Relaxed crystal structures

LiIn2Te3I (Cm), relaxed in r2SCAN+rVV10:
{"group": "Cm", "cell": {"a": 14.704, "b": 4.41, "c": 7.795, "beta": 99.85}, "sites": [["Li", "2a", 0, 0, 0], ["In", "2a", 0.2461, 0, 0.7189], ["In", "2a", 0.4876, 0, 0.4835], ["Te", "2a", 0.4364, 0, 0.8124], ["Te", "2a", 0.6833, 0, 0.5042], ["Te", "2a", 0.9168, 0, 0.289], ["I", "2a", 0.1874, 0, 0.0386]]}

LiInTe2 (R-3m), relaxed in r2SCAN+rVV10:
{"group": "R-3m", "cell": {"a": 4.211, "c": 20.999}, "sites": [["Li", "3a", 0, 0, 0], ["In", "3b", 0, 0, 0.5], ["Te", "6c", 0, 0, 0.2485]]}

Li3InTe2I2 (R-3m), relaxed in r2SCAN+rVV10:
{"group": "R-3m", "cell": {"a": 4.213, "c": 41.719}, "sites": [["In", "3a", 0, 0, 0], ["Li", "3b", 0, 0, 0.5], ["Li", "6c", 0, 0, 0.2485], ["Te", "6c", 0, 0, 0.3744], ["I", "6c", 0, 0, 0.1253]]}

Li3InTe2I2 (P4/mmm), relaxed in r2SCAN+rVV10:
{"group": "P4/mmm", "cell": {"a": 5.875, "c": 6.25}, "sites": [["In", "1a", 0, 0, 0], ["Li", "1c", 0.5, 0.5, 0], ["Li", "2e", 0, 0.5, 0.5], ["Te", "2f", 0, 0.5, 0], ["I", "1b", 0, 0, 0.5], ["I", "1d", 0.5, 0.5, 0.5]]}

LiInTe2 (I41/amd), relaxed in r2SCAN+rVV10:
{"group": "I4_1/amd", "origin": 1, "cell": {"a": 6.042, "c": 11.933}, "sites": [["In", "4a", 0, 0, 0], ["Li", "4b", 0, 0, 0.5], ["Te", "8e", 0, 0, 0.2413]]}

InI (Cmcm), relaxed in r2SCANh:
{"group": "Cmcm", "cell": {"a": 4.86, "b": 12.974, "c": 4.854}, "sites": [["In", "4c", 0, 0.3935, 0.25], ["I", "4c", 0, 0.1456, 0.25]]}

In2Te3 (R-3c), relaxed in r2SCAN+rVV10:
{"group": "R-3c", "cell": {"a": 7.458, "c": 20.07}, "sites": [["In", "12c", 0, 0, 0.3539], ["Te", "18e", 0.2993, 0, 0.25]]}

LiInTe2 (P3m1), relaxed in r2SCAN+rVV10:
{"group": "P3m1", "cell": {"a": 4.264, "c": 7.463}, "sites": [["In", "1a", 0, 0, 0.012], ["Te", "1b", "1/3", "2/3", 0.2199], ["Te", "1c", "2/3", "1/3", 0.7663], ["Li", "1b", "1/3", "2/3", 0.5872]]}

InTeI (Pmmn), relaxed in r2SCAN+rVV10:
{"group": "Pmmn", "origin": 2, "cell": {"a": 6.096, "b": 4.161, "c": 8.293}, "sites": [["In", "2b", 0.25, 0.75, 0.126], ["Te", "2a", 0.25, 0.25, 0.8829], ["I", "2a", 0.25, 0.25, 0.3809]]}

LiInTeI2 (Pmmn), relaxed in r2SCAN+rVV10:
{"group": "Pmmn", "origin": 2, "cell": {"a": 5.961, "b": 4.24, "c": 12.858}, "sites": [["In", "2b", 0.25, 0.75, 0.0803], ["Te", "2a", 0.25, 0.25, 0.9243], ["I", "2a", 0.25, 0.25, 0.2445], ["Li", "2b", 0.25, 0.75, 0.4602], ["I", "2a", 0.25, 0.25, 0.5927]]}
